Relaxed structures from a DFT study of interstitial Cl in amorphous In-Ga-Zn oxide (In:Ga:Zn = 2:3:1)

They can include metastable forms and reference structures, such as a clean host or a free molecule. Learned potentials proposed many of the starting structures, and made any amorphous part.

A periodic cell (ClGa36In24O102Zn12, charge -1), relaxed in r2SCAN:
175
Lattice="12.9499 0 0 0 12.9499 0 0 0 12.9499" pbc="T T T"
O 11.792 9.68 0.044
O 7.889 6.323 0.077
In 11.598 3.175 0.184
O 0.273 6.957 0.159
Ga 0.362 12.867 0.359
O 0.269 1.863 0.529
Zn 10.03 10.398 0.478
O 6.329 8.764 0.609
O 5.002 0.774 0.668
Zn 9.523 5.559 0.782
O 6.792 11.35 0.954
In 6.522 5.134 1.204
O 1.528 11.592 1.225
O 3.097 5.541 1.42
O 10.073 2.012 1.463
O 2.616 2.516 1.547
Ga 8.302 2.479 1.558
In 12.257 8.38 1.615
O 9.515 11.997 1.555
In 3.05 0.199 1.674
O 5.472 3.358 1.653
O 12.483 4.297 1.792
O 12.135 12.594 1.81
In 1.09 5.753 1.876
O 10.366 6.833 1.886
O 1.921 8.423 1.879
Ga 7.787 12.45 1.974
In 3.945 7.707 2.087
Ga 6.622 9.803 2.137
O 8.273 4.256 2.159
O 10.228 9.536 2.26
O 7.395 1.171 2.502
O 5.639 6.448 2.539
Ga 10.865 0.758 2.554
In 0.733 2.536 2.587
Zn 5.466 1.341 2.687
In 3.719 3.968 2.746
O 4.932 9.516 2.787
O 4.533 12.435 2.933
O 7.726 8.411 3.027
O 12.938 6.936 3.102
Ga 9.532 8.042 3.073
In 0.588 11.671 3.174
O 1.659 0.632 3.257
Zn 11.425 5.784 3.3
O 12.875 9.622 3.252
Ga 9.628 11.02 3.302
O 7.664 11.157 3.394
O 12.01 1.892 3.553
O 1.63 4.234 3.64
Ga 1.655 8.801 3.783
Ga 4.162 10.869 3.815
Ga 6.719 7.088 3.871
O 4.304 2.242 3.986
O 10.234 12.664 3.986
Ga 8.492 4.209 4.053
O 3.122 7.658 4.072
O 2.333 10.64 4.155
O 9.279 2.46 4.375
O 10.278 4.86 4.537
O 8.09 6.026 4.498
O 10.633 7.521 4.508
O 4.458 4.809 4.613
Zn 2.562 1.418 4.814
O 9.933 10.026 4.809
O 7.03 3.348 4.921
In 11.197 3.001 5.069
In 11.866 9.248 5.147
O 12.527 11.471 5.223
Zn 6.956 11.597 5.241
Ga 5.221 3.266 5.266
O 5.199 10.699 5.33
O 5.849 7.618 5.367
Ga 1.372 4.454 5.497
In 3.991 6.557 5.599
O 0.879 8.754 5.609
Ga 8.096 1.954 5.701
Ga 9.584 6.491 5.666
Ga 11.064 12.611 5.657
O 7.137 0.439 5.914
O 12.529 4.345 6.032
Cl 4.033 0.194 6.088
O 1.19 0.606 6.072
O 2.263 3.002 6.136
O 1.974 6.05 6.171
O 11.175 1.354 6.331
In 1.349 11.566 6.422
O 8.739 8.038 6.499
Ga 9.439 9.933 6.587
Ga 6.877 8.41 6.681
O 7.608 10.289 6.662
Ga 1.138 7.521 6.921
O 5.375 2.825 7.042
Ga 4.452 10.771 7.017
O 10.088 11.743 6.97
O 8.786 2.551 7.344
O 11.181 9.399 7.28
Ga 1.549 1.836 7.39
O 9.976 5.914 7.38
O 2.723 10.403 7.389
Zn 5.926 0.757 7.464
O 12.403 7.045 7.538
O 4.435 5.978 7.599
Ga 12.088 5.189 7.687
O 5.432 9.261 7.657
Ga 5.004 4.248 8.172
O 6.977 7.249 8.217
In 10.769 1.953 8.285
O 5.3 11.924 8.277
O 2.187 7.837 8.404
Zn 6.742 10.631 8.425
O 0.5 11.687 8.399
Ga 8.79 6.956 8.457
In 11.453 11.2 8.511
O 0.08 1.856 8.552
O 0.758 4.85 8.607
O 2.715 1.187 8.709
O 11.244 3.939 8.799
Ga 7.733 2.74 8.86
Ga 11.599 8.063 8.918
O 3.431 3.904 9.038
In 2.531 5.812 9.046
In 5.014 7.731 9.014
O 7.103 0.999 9.071
O 6.532 4.105 9.211
O 10.956 0.181 9.3
O 9.727 8.449 9.253
In 2.094 9.825 9.422
O 12.656 9.425 9.65
O 8.095 10.954 9.663
In 1.056 0.259 9.804
Zn 0.217 3.432 9.818
Zn 4.37 12.648 9.945
O 8.667 5.946 10.042
Ga 3.202 2.443 10.085
O 9.102 2.908 10.082
O 4.017 9.206 10.107
O 4.552 6.12 10.248
O 11.665 6.672 10.276
O 2.612 11.795 10.281
Ga 7.522 12.637 10.317
In 10.339 4.813 10.491
Ga 9.241 9.763 10.463
O 4.67 1.553 10.714
In 6.696 5.706 10.662
O 10.725 10.895 10.688
O 1.424 2.191 10.839
O 6.542 7.915 10.99
O 1.866 6.125 11.055
O 5.965 12.075 11.106
Ga 10.778 12.871 11.095
O 8.876 0.174 11.444
Ga 0.07 6.114 11.422
Ga 12.512 10.202 11.404
O 12.395 4.349 11.473
O 1.401 9.729 11.624
O 12.672 12.264 11.604
Ga 9.08 2.082 11.728
O 10.911 1.659 11.789
O 3.323 3.474 12.013
In 4.917 9.095 11.95
In 3.625 5.593 12.146
O 8.945 9.279 12.2
Zn 2.452 11.331 12.23
O 5.703 4.758 12.261
In 5.31 2.572 12.499
O 9.852 4.18 12.483
Ga 7.628 8.046 12.504
O 2.261 0.438 12.648
Ga 1.996 2.299 12.663
O 7.583 2.405 12.783
Zn 1.831 8.302 12.847
O 3.721 7.642 12.873
O 4.178 10.818 12.887
Ga 5.472 12.104 12.863

A periodic cell (ClGa36In24O102Zn12, charge -1), relaxed in HSE06:
175
Lattice="12.9499 0 0 0 12.9499 0 0 0 12.9499" pbc="T T T"
O 11.798 9.656 0.032
In 11.626 3.154 0.149
O 7.887 6.324 0.13
O 0.263 6.949 0.155
Ga 0.354 12.841 0.36
O 0.282 1.817 0.505
Zn 10.028 10.362 0.47
O 6.343 8.782 0.585
O 5 0.767 0.673
Zn 9.53 5.555 0.804
O 6.772 11.359 0.97
In 6.519 5.13 1.224
O 1.522 11.588 1.228
O 3.076 5.526 1.428
O 10.082 2 1.453
O 2.627 2.478 1.546
O 9.509 11.971 1.537
Ga 8.318 2.475 1.56
In 12.258 8.373 1.615
In 3.034 0.189 1.679
O 5.458 3.37 1.651
O 12.58 4.224 1.695
O 12.144 12.589 1.829
In 1.067 5.723 1.851
O 10.372 6.835 1.918
O 1.917 8.42 1.88
Ga 7.796 12.445 1.97
In 3.923 7.689 2.102
Ga 6.61 9.804 2.124
O 8.268 4.246 2.17
O 10.23 9.53 2.26
O 7.397 1.166 2.481
O 5.638 6.463 2.531
Ga 10.891 0.777 2.559
In 0.74 2.519 2.558
Zn 5.464 1.32 2.68
In 3.706 3.952 2.741
O 4.926 9.504 2.777
O 4.504 12.422 2.929
O 7.716 8.429 3.02
O 0.004 6.923 3.084
Ga 9.517 8.053 3.073
In 0.599 11.654 3.175
O 1.651 0.623 3.26
O 12.868 9.611 3.253
Ga 9.638 11.034 3.281
Zn 11.402 5.911 3.446
O 7.675 11.17 3.395
O 12.016 1.929 3.542
O 1.634 4.204 3.631
Ga 1.645 8.784 3.783
Ga 4.15 10.851 3.807
Ga 6.708 7.111 3.865
O 4.323 2.243 3.982
O 10.25 12.677 3.971
Ga 8.502 4.229 4.06
O 3.118 7.651 4.079
O 2.326 10.614 4.139
O 9.28 2.481 4.385
O 8.091 6.051 4.464
O 10.609 7.545 4.531
O 4.445 4.806 4.604
O 10.273 4.872 4.582
Zn 2.567 1.413 4.811
O 9.974 10.078 4.798
O 7.046 3.385 4.948
In 11.199 3.012 5.06
In 11.869 9.274 5.156
O 12.55 11.479 5.23
Zn 6.941 11.627 5.231
Ga 5.232 3.277 5.253
O 5.181 10.71 5.327
O 5.835 7.615 5.368
Ga 1.396 4.441 5.478
In 3.99 6.547 5.596
O 0.853 8.709 5.599
Ga 11.069 12.612 5.643
Ga 8.102 1.981 5.712
Ga 9.509 6.548 5.698
O 7.128 0.475 5.903
O 12.556 4.329 6.027
Cl 4.03 0.192 6.089
O 1.205 0.612 6.09
O 2.274 2.998 6.137
O 1.976 6.04 6.165
O 11.188 1.361 6.31
O 8.684 8.131 6.38
In 1.336 11.592 6.461
Ga 9.423 9.953 6.554
Ga 6.858 8.457 6.66
O 7.598 10.348 6.665
Ga 1.118 7.494 6.921
O 5.368 2.845 7.029
Ga 4.441 10.78 7.017
O 10.109 11.745 6.962
O 11.159 9.394 7.279
Ga 1.567 1.847 7.395
O 8.803 2.537 7.359
O 9.845 5.97 7.4
O 2.708 10.416 7.397
Zn 5.928 0.776 7.459
O 12.382 7 7.545
O 4.442 5.992 7.603
Ga 12.186 5.143 7.701
O 5.422 9.275 7.66
Ga 5.01 4.256 8.165
O 6.989 7.307 8.206
In 10.802 1.952 8.259
O 5.287 11.941 8.27
O 2.144 7.824 8.411
Zn 6.738 10.664 8.414
O 0.471 11.706 8.407
Ga 8.75 6.941 8.543
In 11.442 11.194 8.508
O 0.095 1.862 8.557
O 0.818 4.822 8.626
O 2.725 1.197 8.714
O 11.233 3.954 8.763
Ga 7.75 2.748 8.868
Ga 11.579 8.048 8.913
In 5.057 7.727 9.024
O 7.102 1.016 9.076
O 3.457 3.916 9.06
In 2.561 5.826 9.075
O 6.546 4.122 9.192
O 10.948 0.189 9.281
O 9.712 8.442 9.264
In 2.117 9.797 9.43
O 12.635 9.415 9.642
O 8.074 10.958 9.681
In 1.08 0.252 9.793
Zn 0.243 3.412 9.838
Zn 4.376 12.655 9.952
Ga 3.218 2.449 10.091
O 9.098 2.94 10.102
O 8.645 5.94 10.114
O 4.023 9.163 10.114
O 4.548 6.126 10.259
O 11.662 6.657 10.274
O 2.613 11.778 10.259
Ga 7.522 12.653 10.319
In 10.343 4.808 10.483
Ga 9.235 9.772 10.457
O 4.675 1.566 10.734
In 6.673 5.669 10.69
O 10.718 10.901 10.672
O 1.45 2.161 10.84
O 6.531 7.872 11.002
O 1.867 6.117 11.069
O 5.97 12.107 11.114
Ga 10.781 12.878 11.072
O 8.884 0.19 11.428
O 12.4 4.339 11.441
Ga 0.067 6.106 11.42
Ga 12.51 10.193 11.392
O 1.401 9.715 11.607
O 12.666 12.248 11.604
Ga 9.086 2.09 11.73
O 10.912 1.658 11.776
O 3.318 3.467 12.03
In 4.909 9.058 11.96
In 3.616 5.579 12.161
O 8.941 9.259 12.181
Zn 2.454 11.319 12.216
O 5.693 4.754 12.283
In 5.303 2.567 12.522
O 9.897 4.195 12.49
Ga 7.63 8.026 12.499
O 2.284 0.405 12.648
Ga 2.013 2.259 12.663
O 7.596 2.418 12.789
Zn 1.827 8.287 12.848
O 4.187 10.801 12.849
O 3.72 7.62 12.89
Ga 5.465 12.098 12.862
